Relaxed structures: Fm-3m Al(110) on Pnma LaYO3(100)

9 cells of Al(110) on 2 of LaYO3(100), with [1-1-4] along [010]; the film is strained by +0.6% and −1.7% in the plane and +0.6% along its normal. The learned potential PET-MAD placed the film on the substrate, for up to three pairs of terminations. DFT then relaxed up to 6 Å on each side of the interface, with the rest of the substrate held and the rest of the film rigid, and the same atoms of each slab alone.

The interface (Al81La24O72Y24), relaxed in r2SCAN+rVV10:
201
Lattice="0 8.4871 0 -11.7352 0 0 0 0 43.2" pbc="T T F"
O -6.617 0.135 6.581
O -0.75 0.135 6.581
O -6.617 4.106 6.584
O -0.749 4.106 6.584
O -9.453 2.12 7.049
O -3.586 2.12 7.049
La -5.918 6.365 7.232
La -0.051 6.365 7.232
Y -8.633 0.098 7.442
Y -2.766 0.098 7.442
Y -8.634 4.144 7.444
Y -2.766 4.144 7.444
La -11.673 2.122 7.536
La -5.805 2.122 7.536
O -8.161 6.364 7.653
O -2.293 6.364 7.653
O -10.469 4.877 8.606
O -4.601 4.877 8.606
O -10.47 7.856 8.602
O -4.602 7.856 8.602
O -7.727 0.545 9.315
O -1.86 0.545 9.315
O -7.726 3.692 9.314
O -1.858 3.692 9.314
O -10.963 2.121 9.993
O -5.096 2.121 9.993
La -8.936 6.365 10.078
La -3.069 6.365 10.078
Y -11.706 0.01 10.397
Y -5.838 0.01 10.397
Y -11.704 4.232 10.397
Y -5.836 4.232 10.397
O -6.588 6.366 10.697
O -0.72 6.366 10.697
La -8.714 2.121 10.758
La -2.847 2.121 10.758
O -9.928 4.83 11.601
O -4.06 4.83 11.601
O -9.928 7.901 11.601
O -4.06 7.901 11.601
O -6.994 0.587 12.282
O -1.126 0.587 12.282
O -6.994 3.657 12.282
O -1.126 3.657 12.282
O -9.565 2.122 13.096
O -3.697 2.122 13.096
La -11.642 6.365 13.158
La -5.774 6.365 13.158
Y -8.801 0 13.46
Y -2.934 0 13.46
Y -8.801 4.244 13.46
Y -2.934 4.244 13.46
La -5.961 2.122 13.762
La -0.093 2.122 13.762
O -8.038 6.365 13.824
O -2.17 6.365 13.824
O -10.609 4.83 14.638
O -4.741 4.83 14.638
O -10.609 7.901 14.638
O -4.741 7.901 14.638
O -7.675 0.587 15.319
O -1.808 0.587 15.319
O -7.675 3.657 15.319
O -1.808 3.657 15.319
O -10.971 2.122 16.133
O -5.104 2.122 16.133
La -8.895 6.365 16.195
La -3.027 6.365 16.195
Y -5.868 0 16.497
Y 0 0 16.497
Y -5.868 4.244 16.497
Y 0 4.244 16.497
La -8.708 2.122 16.799
La -2.841 2.122 16.799
O -6.631 6.365 16.861
O -0.764 6.365 16.861
O -9.928 4.83 17.675
O -4.06 4.83 17.675
O -9.928 7.901 17.675
O -4.06 7.901 17.675
O -6.994 0.587 18.356
O -1.126 0.587 18.356
O -6.994 3.657 18.356
O -1.126 3.657 18.356
O -3.728 2.119 19.149
La -5.715 6.352 19.235
O -9.47 2.114 19.297
La -11.72 6.387 19.312
Y -2.949 0.049 19.539
Y -2.961 4.201 19.503
Y -8.782 4.255 19.495
Y -8.753 8.447 19.535
O -2.3 6.365 19.747
La -0.084 2.086 19.836
La -5.996 2.129 19.872
O -7.984 6.35 19.97
O -10.605 8.017 20.648
O -10.565 4.797 20.688
O -4.793 4.79 20.772
O -4.743 7.871 20.786
O -1.714 0.668 21.305
O -7.474 0.606 21.381
O -1.828 3.722 21.363
O -7.638 3.739 21.457
La -2.983 6.329 22.103
O -11.19 2.115 22.2
O -5.037 2.135 22.151
La -8.78 6.162 22.263
O -0.697 6.382 22.265
Y -0.019 4.333 22.491
Y -11.704 8.388 22.526
La -8.93 2.054 22.611
Y -5.719 0.043 22.681
Y -5.823 4.158 22.728
La -2.829 2.212 22.848
O -6.546 6.366 23.246
O -9.566 8.041 23.407
O -3.553 8.255 23.352
O -9.802 4.367 23.503
O -3.863 4.679 23.564
Al -6.62 6.413 25.133
Al -3.027 8.448 25.056
Al -10.154 3.928 25.229
Al -9.388 7.708 25.186
Al -3.845 5.217 25.288
Al -7.619 2.761 25.429
Al -1.173 4.417 25.501
Al -5.125 1.681 25.578
Al -0.367 8.444 25.61
Al -7.238 0.242 26.607
Al -9.792 1.428 26.637
Al -11.074 6.07 26.74
Al -5.83 4.182 26.768
Al -8.442 5.2 26.776
Al -2.045 6.717 26.82
Al -4.717 7.651 26.834
Al -0.632 2.224 26.926
Al -3.213 3.069 26.859
Al -2.639 0.697 28.175
Al -7.806 2.677 28.194
Al -10.393 3.658 28.231
Al -9.16 7.469 28.198
Al -5.229 1.67 28.254
Al -1.26 4.539 28.288
Al -3.92 5.416 28.286
Al -6.574 6.438 28.267
Al -0.033 8.326 28.284
Al -7.188 0.318 29.633
Al -9.778 1.266 29.636
Al -11.077 5.965 29.644
Al -0.653 2.178 29.676
Al -3.254 3.09 29.667
Al -5.872 4.042 29.651
Al -8.482 5.008 29.654
Al -1.949 6.9 29.662
Al -4.568 7.842 29.664
Al -2.605 0.763 31.072
Al -5.213 1.706 31.072
Al -7.821 2.649 31.072
Al -10.429 3.592 31.072
Al -1.302 4.535 31.072
Al -3.909 5.478 31.072
Al -6.517 6.421 31.072
Al -9.125 7.364 31.072
Al -11.733 8.307 31.072
Al -7.167 0.29 32.518
Al -9.775 1.233 32.518
Al -0.647 2.176 32.518
Al -3.255 3.119 32.518
Al -5.863 4.062 32.518
Al -8.471 5.005 32.518
Al -11.079 5.948 32.518
Al -1.951 6.891 32.518
Al -4.559 7.834 32.518
Al -2.602 0.762 33.894
Al -5.21 1.705 33.894
Al -7.817 2.648 33.894
Al -10.425 3.591 33.894
Al -1.298 4.534 33.894
Al -3.905 5.477 33.894
Al -6.513 6.421 33.894
Al -9.121 7.364 33.894
Al -11.729 8.306 33.894
Al -7.165 0.291 35.369
Al -9.773 1.234 35.369
Al -0.645 2.177 35.369
Al -3.253 3.12 35.369
Al -5.861 4.063 35.369
Al -8.469 5.006 35.369
Al -11.077 5.949 35.369
Al -1.949 6.892 35.369
Al -4.557 7.835 35.369
Al -2.599 0.764 36.699
Al -5.207 1.707 36.699
Al -7.815 2.65 36.699
Al -10.423 3.593 36.699
Al -1.296 4.536 36.699
Al -3.903 5.479 36.699
Al -6.511 6.422 36.699
Al -9.119 7.365 36.699
Al -11.727 8.308 36.699

The strained slab of Fm-3m Al(110) alone (Al81), relaxed in r2SCAN+rVV10:
81
Lattice="0 8.4871 0 -11.7352 0 0 0 0 25.6" pbc="T T F"
Al -2.619 0.72 7.166
Al -5.227 1.663 7.167
Al -7.835 2.606 7.167
Al -10.442 3.549 7.167
Al -1.315 4.492 7.167
Al -3.923 5.435 7.166
Al -6.531 6.378 7.167
Al -9.139 7.321 7.167
Al -0.011 8.264 7.167
Al -7.183 0.249 8.533
Al -9.791 1.192 8.533
Al -0.664 2.135 8.533
Al -3.271 3.078 8.533
Al -5.879 4.021 8.533
Al -8.487 4.964 8.533
Al -11.095 5.907 8.533
Al -1.968 6.85 8.533
Al -4.575 7.793 8.533
Al -2.62 0.721 9.969
Al -5.228 1.664 9.969
Al -7.836 2.607 9.969
Al -10.444 3.55 9.969
Al -1.316 4.493 9.969
Al -3.924 5.436 9.969
Al -6.532 6.379 9.969
Al -9.14 7.322 9.969
Al -0.012 8.265 9.969
Al -7.185 0.25 11.358
Al -9.793 1.193 11.358
Al -0.666 2.136 11.358
Al -3.274 3.079 11.358
Al -5.881 4.022 11.358
Al -8.489 4.965 11.358
Al -11.097 5.908 11.358
Al -1.97 6.851 11.358
Al -4.578 7.794 11.358
Al -2.624 0.722 12.79
Al -5.231 1.665 12.79
Al -7.839 2.608 12.79
Al -10.447 3.551 12.79
Al -1.32 4.494 12.79
Al -3.927 5.437 12.79
Al -6.535 6.38 12.79
Al -9.143 7.323 12.79
Al -0.016 8.266 12.79
Al -7.185 0.249 14.236
Al -9.793 1.192 14.236
Al -0.666 2.135 14.236
Al -3.273 3.079 14.236
Al -5.881 4.021 14.236
Al -8.489 4.965 14.236
Al -11.097 5.907 14.236
Al -1.97 6.851 14.236
Al -4.577 7.794 14.236
Al -2.62 0.722 15.612
Al -5.228 1.665 15.612
Al -7.835 2.608 15.612
Al -10.443 3.551 15.612
Al -1.316 4.494 15.612
Al -3.924 5.437 15.612
Al -6.532 6.38 15.612
Al -9.139 7.323 15.612
Al -0.012 8.266 15.612
Al -7.183 0.25 17.087
Al -9.791 1.193 17.087
Al -0.663 2.136 17.087
Al -3.271 3.079 17.087
Al -5.879 4.022 17.087
Al -8.487 4.965 17.087
Al -11.095 5.908 17.087
Al -1.967 6.851 17.087
Al -4.575 7.794 17.087
Al -2.618 0.723 18.417
Al -5.225 1.666 18.417
Al -7.833 2.609 18.417
Al -10.441 3.552 18.417
Al -1.314 4.495 18.417
Al -3.921 5.438 18.417
Al -6.529 6.381 18.417
Al -9.137 7.324 18.417
Al -0.01 8.267 18.417
